Relaxed structures from a DFT study of Re on Mo's site beside an adatom of H in free-standing monolayer 2H-MoS2

They can include metastable forms and reference structures, such as a clean host or a free molecule. Learned potentials proposed many of the starting structures, and made any amorphous part.

A slab (HMo35ReS72, charge -1, net moment 1 μB), relaxed in HSE06:
109
Lattice="18.902 0 0 -9.451 16.3696 0 0 0 19" pbc="T T F"
S -0.014 1.866 7.333
S -7.841 15.424 7.332
S 3.162 1.826 7.352
S 6.315 1.82 7.381
S 9.464 1.822 7.405
S 12.614 1.817 7.426
S -1.587 4.546 7.401
S 11.035 4.548 7.416
S 14.179 4.536 7.427
S 1.576 4.565 7.369
S 4.734 4.559 7.381
S 7.885 4.552 7.399
S -3.154 7.272 7.413
S -0.004 7.282 7.397
S 3.153 7.283 7.394
S 6.31 7.284 7.405
S 9.456 7.282 7.416
S 12.601 7.275 7.42
S -4.73 10.001 7.413
S -1.577 10.002 7.405
S 1.58 10.008 7.404
S 4.733 10.015 7.413
S 7.881 10.014 7.426
S 11.018 10.011 7.426
S -6.307 12.721 7.4
S -3.146 12.725 7.396
S 0.006 12.733 7.404
S 3.161 12.738 7.421
S -4.708 15.452 7.369
S -1.566 15.458 7.394
S 1.588 15.46 7.413
S 15.747 1.781 7.453
S 9.415 12.745 7.452
S 6.324 12.757 7.463
S 4.759 15.467 7.463
S 7.866 15.454 7.471
Re 0.065 0.036 8.771
Mo 6.299 0 8.927
Mo 9.451 -0.001 8.948
Mo -1.566 2.726 8.942
Mo 1.576 2.733 8.891
Mo 4.73 2.73 8.914
Mo 7.878 2.729 8.939
Mo 0.004 5.455 8.933
Mo 3.15 5.454 8.927
Mo 6.303 5.457 8.939
Mo 1.576 8.184 8.942
Mo 4.725 8.185 8.948
Mo -0.001 10.912 8.949
Mo -7.874 13.65 8.941
Mo -4.725 13.645 8.932
Mo -1.576 13.642 8.942
Mo -6.296 16.367 8.89
Mo 12.597 0.002 8.972
Mo 11.03 2.729 8.961
Mo 14.18 2.724 8.982
Mo -3.146 5.455 8.96
Mo 9.453 5.457 8.955
Mo 12.605 5.456 8.966
Mo -4.724 8.185 8.962
Mo -1.575 8.184 8.95
Mo 7.879 8.187 8.961
Mo 11.028 8.187 8.966
Mo -6.3 10.917 8.959
Mo -3.15 10.913 8.95
Mo 3.15 10.912 8.958
Mo 6.3 10.908 8.972
Mo 9.449 10.917 8.982
Mo 1.574 13.641 8.958
Mo 4.719 13.637 8.991
Mo 7.864 13.67 9.055
Mo 6.321 16.345 9.055
S 0.013 1.744 10.413
S 3.144 1.815 10.439
S -7.933 15.508 10.413
S 6.292 1.818 10.471
S 9.443 1.82 10.493
S 12.593 1.82 10.519
S 15.774 1.846 10.533
S -1.557 4.541 10.489
S 1.577 4.525 10.465
S 4.721 4.54 10.471
S 7.869 4.543 10.489
S 11.024 4.548 10.506
S 14.182 4.554 10.514
S -3.142 7.276 10.504
S 0.005 7.269 10.486
S 3.147 7.263 10.483
S 6.297 7.267 10.493
S 9.451 7.273 10.506
S 12.604 7.277 10.51
S -4.721 10.011 10.503
S -1.575 10.003 10.495
S 1.572 9.996 10.494
S 4.716 9.991 10.504
S 7.873 9.995 10.519
S 11.036 10.005 10.513
S -3.153 12.739 10.486
S -0.008 12.732 10.494
S 3.131 12.72 10.515
S 6.278 12.697 10.536
S 9.486 12.737 10.532
S -6.297 12.751 10.488
S -4.743 15.472 10.464
S -1.588 15.463 10.483
S 1.56 15.458 10.504
S 4.685 15.457 10.535
S 7.711 15.363 10.833
H 6.755 14.816 11.668

A slab (HMo35ReS72, charge +2), relaxed in rev-vdW-DF2:
109
Lattice="19.0201 0 0 -9.5101 16.4719 0 0 0 19" pbc="T T F"
S 0.012 1.817 7.319
S 3.181 1.836 7.304
S 6.344 1.835 7.296
S 9.51 1.834 7.296
S 12.676 1.835 7.305
S 15.837 1.835 7.307
S -1.584 4.564 7.306
S 1.59 4.571 7.302
S 4.762 4.577 7.297
S 7.927 4.577 7.295
S 11.093 4.577 7.296
S 14.26 4.577 7.299
S -3.171 7.316 7.298
S 0.002 7.315 7.298
S 3.174 7.317 7.298
S 6.343 7.319 7.297
S 9.51 7.319 7.297
S 12.678 7.32 7.296
S -4.76 10.068 7.299
S -1.586 10.066 7.297
S 1.589 10.066 7.299
S 4.759 10.062 7.303
S 7.927 10.06 7.307
S 11.094 10.061 7.301
S -6.349 12.818 7.307
S -3.174 12.816 7.299
S 0.002 12.815 7.299
S 3.178 12.816 7.308
S 6.345 12.804 7.313
S 9.508 12.797 7.309
S -7.93 15.573 7.32
S -4.756 15.563 7.302
S -1.586 15.561 7.298
S 1.584 15.562 7.302
S 4.751 15.565 7.312
S 7.939 15.564 7.377
Re 0.046 0.026 8.894
Mo 3.178 0.009 8.88
Mo 6.34 0.007 8.868
Mo 9.507 0.006 8.868
Mo 12.672 0.005 8.879
Mo 15.807 0.034 8.897
Mo 1.597 2.748 8.879
Mo 7.927 2.749 8.866
Mo 17.437 2.734 8.879
Mo 4.765 2.751 8.871
Mo 11.09 2.75 8.869
Mo 14.257 2.757 8.878
Mo 0.004 5.484 8.87
Mo 3.176 5.487 8.869
Mo 6.344 5.491 8.867
Mo 9.51 5.491 8.866
Mo 12.676 5.493 8.867
Mo 15.847 5.485 8.869
Mo -1.585 8.232 8.865
Mo 1.588 8.232 8.867
Mo 4.759 8.23 8.869
Mo 7.927 8.229 8.871
Mo 11.094 8.231 8.868
Mo 14.262 8.234 8.866
Mo -3.173 10.983 8.865
Mo 0.001 10.982 8.866
Mo 3.174 10.979 8.871
Mo 6.341 10.972 8.88
Mo 9.516 10.969 8.88
Mo 12.674 10.981 8.871
Mo -4.758 13.733 8.871
Mo -1.587 13.73 8.866
Mo 1.585 13.731 8.871
Mo 4.763 13.731 8.882
Mo 7.933 13.672 8.899
Mo 11.086 13.734 8.881
S 7.941 15.566 10.339
S 0.017 1.84 10.448
S 3.191 1.843 10.449
S 6.349 1.835 10.44
S 9.507 1.835 10.439
S 12.665 1.841 10.445
S -1.584 4.575 10.44
S 1.593 4.582 10.442
S 4.764 4.58 10.44
S 7.928 4.577 10.437
S 11.091 4.58 10.438
S 14.256 4.589 10.443
S -3.171 7.32 10.435
S 0.001 7.32 10.435
S 3.172 7.318 10.437
S 6.342 7.315 10.44
S 9.512 7.315 10.439
S 12.68 7.32 10.437
S 7.927 10.048 10.447
S -4.755 10.065 10.435
S -1.586 10.065 10.433
S 1.584 10.064 10.436
S 4.751 10.053 10.443
S 11.103 10.052 10.444
S -6.339 12.813 10.441
S -3.17 12.813 10.436
S -0.002 12.812 10.435
S 3.167 12.81 10.441
S -7.907 15.567 10.449
S -4.744 15.56 10.443
S -1.586 15.56 10.436
S 1.572 15.56 10.441
S 15.831 1.862 10.46
S 6.326 12.785 10.459
S 9.528 12.779 10.462
S 4.725 15.559 10.458
H 8.068 15.643 11.705

A slab (HMo35ReS72, charge +1, net moment 1 μB), relaxed in rev-vdW-DF2:
109
Lattice="19.0201 0 0 -9.5101 16.4719 0 0 0 19" pbc="T T F"
S 0.003 1.837 7.326
S 3.183 1.837 7.325
S 6.352 1.834 7.333
S 9.519 1.834 7.349
S 1.587 4.581 7.334
S 4.764 4.584 7.333
S 7.934 4.581 7.345
S -0.004 7.318 7.348
S 3.173 7.325 7.342
S 6.348 7.327 7.349
S -3.174 12.81 7.348
S 0.003 12.812 7.35
S -7.917 15.556 7.327
S -4.749 15.555 7.334
S -1.58 15.558 7.342
S 12.687 1.832 7.369
S 15.842 1.806 7.39
S -1.591 4.561 7.36
S 11.1 4.577 7.359
S 14.265 4.568 7.369
S -3.175 7.314 7.36
S 9.514 7.325 7.359
S 12.679 7.32 7.364
S -4.763 10.065 7.36
S -1.589 10.064 7.352
S 1.587 10.068 7.35
S 4.762 10.072 7.357
S 7.93 10.071 7.368
S 11.088 10.069 7.369
S -6.356 12.814 7.36
S 3.179 12.817 7.363
S 6.356 12.825 7.394
S 9.486 12.817 7.39
S 1.593 15.56 7.357
S 4.775 15.564 7.394
S 7.932 15.561 7.439
Re 0.054 0.031 8.853
Mo 3.177 0.007 8.896
Mo 6.34 0.005 8.904
Mo 9.509 0.003 8.917
Mo 12.675 0.005 8.939
Mo 1.594 2.748 8.896
Mo 7.929 2.748 8.91
Mo 11.095 2.748 8.928
Mo 14.264 2.745 8.947
Mo 17.441 2.728 8.932
Mo 4.764 2.75 8.898
Mo 0.004 5.484 8.914
Mo 3.174 5.488 8.904
Mo 6.344 5.492 8.91
Mo 9.512 5.492 8.924
Mo 12.68 5.491 8.933
Mo 15.851 5.484 8.931
Mo -1.586 8.232 8.921
Mo 1.586 8.233 8.913
Mo 4.757 8.234 8.917
Mo 7.927 8.235 8.928
Mo 11.095 8.236 8.933
Mo 14.264 8.235 8.93
Mo -3.174 10.982 8.921
Mo -0.001 10.981 8.917
Mo 3.17 10.98 8.924
Mo 6.341 10.974 8.939
Mo 9.509 10.981 8.947
Mo 12.675 10.985 8.931
Mo -4.759 13.733 8.914
Mo -1.587 13.729 8.913
Mo 1.584 13.727 8.924
Mo 4.751 13.725 8.95
Mo 11.082 13.74 8.932
Mo 7.921 13.725 8.998
Mo 6.336 16.469 8.998
S 0.021 1.8 10.459
S 3.183 1.837 10.464
S 6.341 1.834 10.473
S 9.503 1.831 10.487
S 12.668 1.836 10.509
S 15.851 1.854 10.528
S -1.572 4.568 10.491
S 1.593 4.569 10.474
S 4.759 4.574 10.473
S 7.923 4.574 10.484
S 11.091 4.577 10.498
S 14.264 4.583 10.507
S -3.166 7.32 10.495
S 0.004 7.315 10.483
S 3.17 7.313 10.479
S 6.338 7.314 10.487
S 9.509 7.316 10.498
S 12.681 7.321 10.501
S -4.754 10.07 10.496
S -1.586 10.066 10.487
S 1.581 10.06 10.485
S 4.747 10.053 10.494
S 7.924 10.054 10.509
S 11.101 10.062 10.506
S -6.34 12.826 10.491
S -3.173 12.817 10.483
S -0.007 12.811 10.486
S 3.156 12.803 10.502
S 6.319 12.782 10.522
S 9.53 12.801 10.528
S -7.941 15.59 10.458
S -4.756 15.567 10.474
S -1.591 15.561 10.479
S 1.569 15.556 10.494
S 4.719 15.554 10.522
S 7.817 15.494 10.696
H 6.947 14.99 11.675

A slab (HMo35ReS72), relaxed in rev-vdW-DF2:
109
Lattice="19.0201 0 0 -9.5101 16.4719 0 0 0 19" pbc="T T F"
S 3.183 1.837 7.32
S 6.352 1.832 7.343
S -0.011 1.867 7.303
S 1.585 4.59 7.335
S 4.763 4.585 7.343
S -7.899 15.529 7.303
S -4.743 15.55 7.335
S 9.522 1.832 7.365
S 12.694 1.829 7.386
S 15.845 1.793 7.414
S -1.595 4.571 7.364
S 7.935 4.581 7.36
S 11.103 4.576 7.376
S 14.269 4.561 7.387
S -3.175 7.317 7.374
S -0.004 7.325 7.358
S 3.173 7.328 7.355
S 6.348 7.331 7.365
S 9.514 7.328 7.376
S 12.68 7.321 7.38
S -4.761 10.064 7.374
S -1.587 10.065 7.365
S 1.588 10.071 7.365
S 4.762 10.076 7.373
S 7.931 10.079 7.386
S 11.085 10.076 7.387
S -6.349 12.805 7.364
S -3.169 12.806 7.358
S 0.006 12.812 7.365
S 3.183 12.819 7.382
S 6.363 12.839 7.426
S 9.475 12.826 7.414
S -1.577 15.556 7.355
S 1.597 15.557 7.374
S 4.79 15.563 7.426
S 7.917 15.552 7.435
Re 0.06 0.035 8.774
Mo 3.172 0 8.883
Mo 6.338 0.002 8.913
Mo 9.509 0 8.931
Mo -1.573 2.739 8.93
Mo 1.586 2.747 8.883
Mo 4.759 2.748 8.901
Mo 7.928 2.746 8.923
Mo 11.098 2.745 8.944
Mo -3.166 5.488 8.944
Mo 0.003 5.489 8.919
Mo 3.17 5.488 8.913
Mo 6.342 5.492 8.923
Mo 9.512 5.492 8.938
Mo 12.683 5.49 8.948
Mo -4.754 8.236 8.945
Mo -1.585 8.235 8.933
Mo 1.585 8.234 8.925
Mo 4.755 8.235 8.931
Mo 7.927 8.239 8.944
Mo 11.096 8.239 8.948
Mo -6.34 10.986 8.944
Mo -3.171 10.982 8.933
Mo -0.001 10.981 8.931
Mo 3.169 10.981 8.941
Mo -7.925 13.74 8.93
Mo -4.756 13.73 8.919
Mo -1.586 13.727 8.926
Mo 1.584 13.726 8.941
Mo 12.676 0.002 8.955
Mo 14.269 2.738 8.967
Mo 6.34 10.976 8.955
Mo 9.506 10.988 8.967
Mo 4.747 13.722 8.976
Mo 7.916 13.758 9.043
Mo 6.362 16.448 9.043
S 0.01 1.756 10.431
S -7.984 15.603 10.431
S 3.167 1.828 10.453
S 6.333 1.831 10.48
S 9.502 1.83 10.5
S 12.672 1.832 10.526
S 15.87 1.858 10.544
S -1.567 4.569 10.497
S 1.586 4.556 10.475
S 4.752 4.568 10.48
S 7.92 4.573 10.495
S 11.092 4.576 10.511
S 14.27 4.581 10.52
S -3.163 7.322 10.509
S 0.005 7.314 10.493
S 3.167 7.31 10.49
S 6.336 7.314 10.499
S 9.509 7.318 10.511
S 12.682 7.322 10.515
S -4.751 10.072 10.509
S -1.585 10.066 10.5
S 1.58 10.059 10.499
S 4.745 10.053 10.511
S 7.922 10.058 10.526
S 11.102 10.068 10.52
S -6.337 12.831 10.497
S -3.174 12.819 10.493
S -0.009 12.81 10.5
S 3.15 12.8 10.523
S 6.316 12.777 10.544
S 9.544 12.815 10.544
S -4.771 15.568 10.475
S -1.596 15.56 10.49
S 1.568 15.555 10.511
S 4.713 15.553 10.545
S 7.766 15.465 10.836
H 6.803 14.908 11.697

A slab (HMo35ReS72, charge -1, net moment 1 μB), relaxed in rev-vdW-DF2:
109
Lattice="19.0201 0 0 -9.5101 16.4719 0 0 0 19" pbc="T T F"
S 4.743 10.061 7.346
S 7.923 10.058 7.334
S 11.103 10.061 7.346
S 6.317 12.799 7.312
S 9.537 12.794 7.305
S -0.002 1.779 7.447
S 3.173 1.831 7.385
S 6.342 1.823 7.379
S 9.515 1.824 7.379
S 12.689 1.821 7.389
S 15.859 1.808 7.42
S -1.583 4.554 7.39
S 1.578 4.575 7.371
S 4.752 4.573 7.372
S 7.925 4.569 7.368
S 11.101 4.568 7.373
S 14.272 4.567 7.38
S -3.168 7.315 7.374
S -0.005 7.315 7.375
S 3.164 7.317 7.365
S 6.335 7.315 7.355
S 9.514 7.315 7.354
S 12.685 7.316 7.364
S -4.754 10.07 7.364
S -1.588 10.067 7.37
S 1.578 10.067 7.365
S -6.35 12.833 7.366
S -3.175 12.816 7.377
S -0.001 12.814 7.375
S 3.169 12.82 7.367
S -8.002 15.622 7.447
S -4.766 15.557 7.375
S -1.586 15.555 7.38
S 1.596 15.557 7.385
S 4.782 15.575 7.409
S 7.899 15.579 7.364
Mo 7.935 13.706 8.808
Mo 4.762 2.747 8.945
Mo 7.927 2.744 8.941
Mo 11.098 2.743 8.947
Mo -3.17 5.489 8.949
Mo 0.002 5.489 8.949
Mo 3.162 5.493 8.939
Mo 6.341 5.493 8.931
Mo 9.51 5.491 8.931
Mo 12.684 5.493 8.939
Mo -4.758 8.239 8.933
Mo -1.588 8.239 8.939
Mo 1.584 8.239 8.934
Mo 4.754 8.24 8.922
Mo 7.925 8.235 8.913
Mo 11.096 8.238 8.922
Mo -3.173 10.982 8.937
Mo -0.004 10.981 8.937
Mo 3.171 10.981 8.925
Mo 6.336 10.979 8.898
Mo 9.509 10.979 8.898
Mo 12.673 10.987 8.924
Mo -4.763 13.731 8.943
Mo -1.586 13.725 8.945
Mo 1.587 13.723 8.944
Mo 4.768 13.717 8.93
Mo 11.062 13.715 8.925
Mo -3.175 16.462 8.948
Mo 0.002 16.466 8.948
Mo 3.201 0.019 8.961
Mo -1.585 2.748 8.98
Mo 1.618 2.775 8.956
Mo 14.263 2.75 8.958
Re 9.347 16.444 9.035
Mo 3.172 16.47 8.963
Mo 6.385 16.459 9.028
S 0.025 1.841 10.531
S 3.184 1.843 10.525
S 6.346 1.829 10.511
S 9.51 1.829 10.511
S 12.677 1.832 10.525
S -1.583 4.587 10.53
S 1.589 4.595 10.527
S 4.76 4.585 10.505
S 7.925 4.581 10.5
S 11.093 4.581 10.504
S 14.261 4.588 10.518
S -3.174 7.328 10.507
S 0 7.329 10.505
S 3.175 7.33 10.498
S 6.343 7.33 10.489
S 9.507 7.329 10.489
S 12.674 7.33 10.498
S -4.767 10.072 10.498
S -1.589 10.068 10.505
S 1.589 10.069 10.499
S 4.765 10.075 10.486
S 7.923 10.073 10.467
S 11.082 10.075 10.484
S -6.369 12.817 10.495
S -3.177 12.808 10.508
S 0 12.806 10.51
S 3.184 12.803 10.499
S 6.39 12.829 10.455
S 9.465 12.823 10.467
S -4.753 15.547 10.528
S 1.582 15.547 10.519
S 4.746 15.53 10.532
S -7.967 15.572 10.496
S -1.586 15.552 10.514
S 15.835 1.864 10.553
S 7.903 15.72 10.821
H 17.45 0.38 11.695

A slab (HMo35ReS72, charge -2), relaxed in r2SCAN+rVV10:
109
Lattice="19.0338 0 0 -9.5169 16.4837 0 0 0 19" pbc="T T F"
S 3.185 1.838 7.344
S -0.011 1.869 7.328
S -7.904 15.54 7.328
S 6.359 1.832 7.373
S 9.53 1.834 7.398
S 12.702 1.828 7.421
S 15.856 1.792 7.445
S -1.598 4.576 7.392
S 1.588 4.596 7.36
S 4.767 4.59 7.373
S 7.941 4.584 7.392
S 11.112 4.579 7.409
S 14.278 4.566 7.418
S -3.176 7.323 7.404
S -0.004 7.332 7.388
S 3.176 7.334 7.387
S 6.354 7.336 7.398
S 9.522 7.333 7.409
S 12.688 7.325 7.412
S -4.763 10.071 7.404
S -1.588 10.072 7.396
S 1.591 10.079 7.398
S 4.764 10.085 7.407
S 7.934 10.085 7.42
S 11.094 10.082 7.418
S -6.353 12.812 7.392
S -3.169 12.814 7.388
S 0.007 12.822 7.398
S 3.185 12.827 7.418
S 9.48 12.835 7.445
S -4.743 15.56 7.361
S -1.577 15.566 7.387
S 1.599 15.567 7.407
S 6.366 12.846 7.459
S 4.791 15.573 7.459
S 7.927 15.565 7.474
Re 0.066 0.038 8.778
Mo 3.177 -0.001 8.889
Mo 6.342 0 8.925
Mo -1.575 2.742 8.939
Mo 4.763 2.75 8.912
Mo 7.932 2.749 8.938
Mo 1.588 2.751 8.889
Mo 0.004 5.49 8.93
Mo 3.171 5.492 8.925
Mo 6.347 5.494 8.937
Mo -1.587 8.242 8.948
Mo 1.587 8.24 8.941
Mo 4.757 8.243 8.948
Mo -3.173 10.988 8.948
Mo -0.002 10.988 8.948
Mo -7.929 13.748 8.939
Mo -4.76 13.741 8.93
Mo -1.587 13.737 8.941
Mo 0.001 16.482 8.948
Mo 12.683 0 8.974
Mo 11.108 2.748 8.961
Mo 14.278 2.743 8.982
Mo -3.168 5.493 8.957
Mo 9.519 5.496 8.954
Mo 12.693 5.494 8.964
Mo -4.756 8.243 8.959
Mo 7.934 8.245 8.96
Mo 11.105 8.245 8.964
Mo -6.344 10.993 8.957
Mo 3.173 10.987 8.959
Mo 6.342 10.983 8.973
Mo 9.515 10.993 8.981
Mo 1.584 13.738 8.96
Mo 4.753 13.733 8.995
Mo 7.918 13.767 9.057
Mo 6.365 16.457 9.058
S 0.012 1.757 10.419
S 3.168 1.828 10.444
S -7.989 15.615 10.419
S 6.336 1.831 10.476
S 9.508 1.832 10.498
S 12.682 1.833 10.525
S 15.883 1.858 10.539
S -1.568 4.57 10.492
S 1.588 4.557 10.469
S 4.754 4.571 10.475
S 7.925 4.575 10.494
S 11.102 4.58 10.511
S 14.282 4.586 10.518
S -3.164 7.326 10.507
S 0.004 7.318 10.489
S 3.168 7.313 10.488
S 6.341 7.318 10.498
S 9.518 7.324 10.51
S 12.692 7.327 10.514
S -4.754 10.08 10.507
S -1.587 10.072 10.499
S 1.581 10.065 10.499
S 4.748 10.059 10.513
S 7.929 10.066 10.525
S 11.113 10.075 10.518
S -6.342 12.84 10.492
S -3.177 12.828 10.489
S -0.01 12.82 10.5
S 3.152 12.809 10.524
S 6.323 12.785 10.546
S 9.551 12.826 10.539
S -4.777 15.58 10.469
S -1.6 15.571 10.488
S 1.569 15.566 10.513
S 4.717 15.566 10.547
S 7.779 15.48 10.835
H 6.816 14.923 11.672

A slab (HMo35ReS72, charge -2), relaxed in rev-vdW-DF2:
109
Lattice="19.0201 0 0 -9.5101 16.4719 0 0 0 19" pbc="T T F"
S 1.577 4.583 7.34
S 4.756 4.576 7.349
S 7.929 4.57 7.345
S 3.163 7.319 7.342
S 6.336 7.318 7.33
S 9.517 7.317 7.331
S 12.689 7.315 7.343
S -4.757 10.073 7.341
S -1.591 10.066 7.347
S 1.574 10.066 7.34
S 4.738 10.06 7.318
S 7.923 10.06 7.304
S 11.104 10.064 7.321
S -6.357 12.844 7.343
S 3.164 12.82 7.34
S 6.306 12.793 7.275
S 9.538 12.798 7.272
S -4.762 15.556 7.342
S 7.878 15.555 7.289
S 0.018 1.772 7.438
S 3.185 1.839 7.364
S 6.351 1.82 7.355
S 9.518 1.82 7.358
S 12.694 1.817 7.37
S 15.867 1.797 7.404
S -1.58 4.54 7.374
S 11.105 4.567 7.352
S 14.282 4.559 7.362
S -3.167 7.313 7.353
S -0.008 7.312 7.356
S -3.179 12.817 7.354
S -0.006 12.811 7.351
S -1.586 15.551 7.354
S 1.589 15.551 7.356
S 4.789 15.587 7.398
S -8.04 15.663 7.457
Mo 7.924 13.704 8.765
Mo 3.224 0.026 8.936
Mo 4.774 2.748 8.921
Mo 7.932 2.743 8.918
Mo 11.1 2.739 8.925
Mo 14.264 2.745 8.94
Mo 1.649 2.799 8.936
Mo -3.166 5.488 8.931
Mo 0.004 5.485 8.93
Mo 3.159 5.495 8.915
Mo 6.345 5.497 8.906
Mo 9.512 5.493 8.907
Mo 12.69 5.489 8.918
Mo -4.757 8.241 8.911
Mo -1.589 8.24 8.917
Mo 1.582 8.24 8.91
Mo 4.755 8.243 8.897
Mo 7.925 8.239 8.887
Mo 11.097 8.241 8.898
Mo -6.349 10.995 8.899
Mo -3.175 10.983 8.914
Mo -0.007 10.979 8.914
Mo 3.167 10.981 8.899
Mo 6.332 10.979 8.868
Mo 9.506 10.983 8.869
Mo -4.765 13.738 8.919
Mo -1.588 13.723 8.921
Mo 1.582 13.721 8.919
Mo 4.765 13.714 8.901
Mo 11.051 13.725 8.898
Mo -3.173 16.455 8.923
Mo 0 16.457 8.924
Mo 3.153 16.463 8.94
Mo -1.57 2.739 8.967
Mo 6.431 16.43 9.017
Re 9.235 16.438 9.022
S 7.921 10.078 10.439
S 6.388 12.832 10.423
S 9.456 12.832 10.434
S -7.999 15.609 10.447
S 0.055 1.838 10.506
S 3.199 1.846 10.498
S 6.354 1.826 10.487
S 9.512 1.824 10.487
S 12.678 1.825 10.501
S 15.835 1.86 10.54
S -1.579 4.578 10.513
S 1.592 4.603 10.515
S 4.765 4.588 10.48
S 7.928 4.582 10.475
S 11.095 4.58 10.481
S 14.267 4.582 10.498
S -3.174 7.33 10.486
S 0 7.328 10.482
S 3.176 7.332 10.473
S 6.344 7.334 10.463
S 9.508 7.333 10.463
S 12.676 7.33 10.474
S -4.771 10.077 10.474
S -1.591 10.069 10.483
S 1.588 10.07 10.474
S 4.764 10.079 10.459
S 11.08 10.082 10.457
S -6.378 12.829 10.468
S -3.182 12.809 10.484
S -0.003 12.804 10.487
S 3.183 12.804 10.472
S -4.75 15.546 10.512
S -1.587 15.548 10.491
S 1.574 15.539 10.5
S 4.747 15.533 10.502
S 7.886 15.697 10.889
H 17.448 0.365 11.728
